Relaxed surfaces of Cu2Be2Rh (P2/m)

Miller indices refer to the conventional cell with roughly a = 3.9 Å, b = 2.7 Å, c = 9.7 Å, beta = 95.7°. A slab's termination, or an adsorbate's site, needn't be the most stable one. Unless it was free, the lattice is the bulk crystal's, which may come from another functional.

A (001) slab (4 Be, 4 Cu and 2 Rh atoms), relaxed in RPBE with the first 2 atoms held:
10
Lattice="2.8037 0 0 0 3.9699 0 0 0 22.2087" pbc="T T F"
Rh 1.402 2.441 11.031
Be 0 0.46 11.231
Cu 0 0.456 7.068
Cu 1.402 2.44 7.369
Cu 1.402 0.456 9.216
Be 0 2.443 9.204
Be 0 2.442 12.97
Rh 1.402 0.456 13.162
Be 0 0.455 14.961
Cu 1.402 2.441 14.963

A (001) slab with H added as an adsorbate (16 Be, 16 Cu, 1 H and 8 Rh atoms), relaxed in RPBE with the first 24 atoms held:
41
Lattice="5.6074 3.9699 0 -5.6074 3.9699 0 0 0 22.2087" pbc="T T F"
Cu 0 0.456 5.818
Cu -2.804 4.426 5.818
Cu 0 4.426 5.818
Cu 2.804 4.426 5.818
Cu -1.402 2.44 6.119
Cu 1.402 2.44 6.119
Cu -1.402 6.409 6.119
Cu 1.402 6.409 6.119
Be -2.804 2.443 7.954
Be 0 2.443 7.954
Be 2.804 2.443 7.954
Cu -4.206 4.426 7.966
Cu -1.402 4.426 7.966
Cu 1.402 4.426 7.966
Cu 4.206 4.426 7.966
Be 0 6.413 7.954
Rh -1.402 2.441 9.781
Rh 1.402 2.441 9.781
Rh -1.402 6.411 9.781
Rh 1.402 6.411 9.781
Be 0 0.46 9.981
Be -2.804 4.43 9.981
Be 0 4.43 9.981
Be 2.804 4.43 9.981
Be 0 2.434 11.683
Be 0 6.414 11.708
Be -2.78 2.436 11.754
Be 2.78 2.436 11.754
Rh -4.212 4.434 11.912
Rh -1.399 4.425 11.912
Rh 1.399 4.425 11.912
Rh 4.212 4.434 11.912
Cu -1.34 2.489 13.739
Cu 1.34 2.489 13.739
Be -2.801 4.471 13.663
Be 0 4.532 13.698
Be 2.801 4.471 13.663
Cu -1.376 6.458 13.708
Cu 1.376 6.458 13.708
Be 0 0.569 13.788
H 0 1.889 14.757

A (001) slab with H added as an adsorbate (16 Be, 16 Cu, 1 H and 8 Rh atoms), relaxed in RPBE with the first 24 atoms held:
41
Lattice="5.6074 3.9699 0 -5.6074 3.9699 0 0 0 22.2087" pbc="T T F"
Cu 0 0.456 5.818
Cu -2.804 4.426 5.818
Cu 0 4.426 5.818
Cu 2.804 4.426 5.818
Cu -1.402 2.44 6.119
Cu 1.402 2.44 6.119
Cu -1.402 6.409 6.119
Cu 1.402 6.409 6.119
Be -2.804 2.443 7.954
Be 0 2.443 7.954
Be 2.804 2.443 7.954
Cu -4.206 4.426 7.966
Cu -1.402 4.426 7.966
Cu 1.402 4.426 7.966
Cu 4.206 4.426 7.966
Be 0 6.413 7.954
Rh -1.402 2.441 9.781
Rh 1.402 2.441 9.781
Rh -1.402 6.411 9.781
Rh 1.402 6.411 9.781
Be 0 0.46 9.981
Be -2.804 4.43 9.981
Be 0 4.43 9.981
Be 2.804 4.43 9.981
Be -2.799 2.443 11.734
Be 0.002 2.445 11.7
Be 2.801 2.445 11.7
Be -0.004 6.413 11.734
Rh -4.206 4.426 11.836
Rh 1.402 4.445 11.899
Rh -1.425 4.399 11.975
Rh 4.229 4.399 11.975
Cu -1.314 2.375 13.727
Cu 1.402 2.41 13.671
Be 0.04 4.333 13.705
Be 2.764 4.333 13.705
Cu -1.49 6.345 13.727
Cu 1.402 6.314 13.704
Be 0.195 0.359 13.772
Be -2.999 4.329 13.772
H -4.206 3.521 14.836

A (001) slab with N added as an adsorbate (16 Be, 16 Cu, 1 N and 8 Rh atoms), relaxed in RPBE with the first 24 atoms held:
41
Lattice="5.6074 3.9699 0 -5.6074 3.9699 0 0 0 22.2087" pbc="T T F"
Cu 0 0.456 5.818
Cu -2.804 4.426 5.818
Cu 0 4.426 5.818
Cu 2.804 4.426 5.818
Cu -1.402 2.44 6.119
Cu 1.402 2.44 6.119
Cu -1.402 6.409 6.119
Cu 1.402 6.409 6.119
Be -2.804 2.443 7.954
Be 0 2.443 7.954
Be 2.804 2.443 7.954
Cu -4.206 4.426 7.966
Cu -1.402 4.426 7.966
Cu 1.402 4.426 7.966
Cu 4.206 4.426 7.966
Be 0 6.413 7.954
Rh -1.402 2.441 9.781
Rh 1.402 2.441 9.781
Rh -1.402 6.411 9.781
Rh 1.402 6.411 9.781
Be 0 0.46 9.981
Be -2.804 4.43 9.981
Be 0 4.43 9.981
Be 2.804 4.43 9.981
Be -2.823 2.44 11.685
Be 0.02 2.443 11.685
Be 2.784 2.443 11.685
Be 0.02 6.41 11.685
Rh -1.386 4.426 11.92
Rh 1.402 4.426 11.901
Rh 4.19 4.426 11.92
Rh -4.206 4.427 11.97
Be -0.052 0.457 13.702
Cu -1.402 2.441 13.65
Cu 1.402 2.436 13.722
Be -2.752 4.427 13.702
Cu -1.402 6.411 13.65
Cu 1.402 6.417 13.722
Be -0.123 4.426 13.88
Be 2.926 4.426 13.88
N 1.402 4.427 14.283
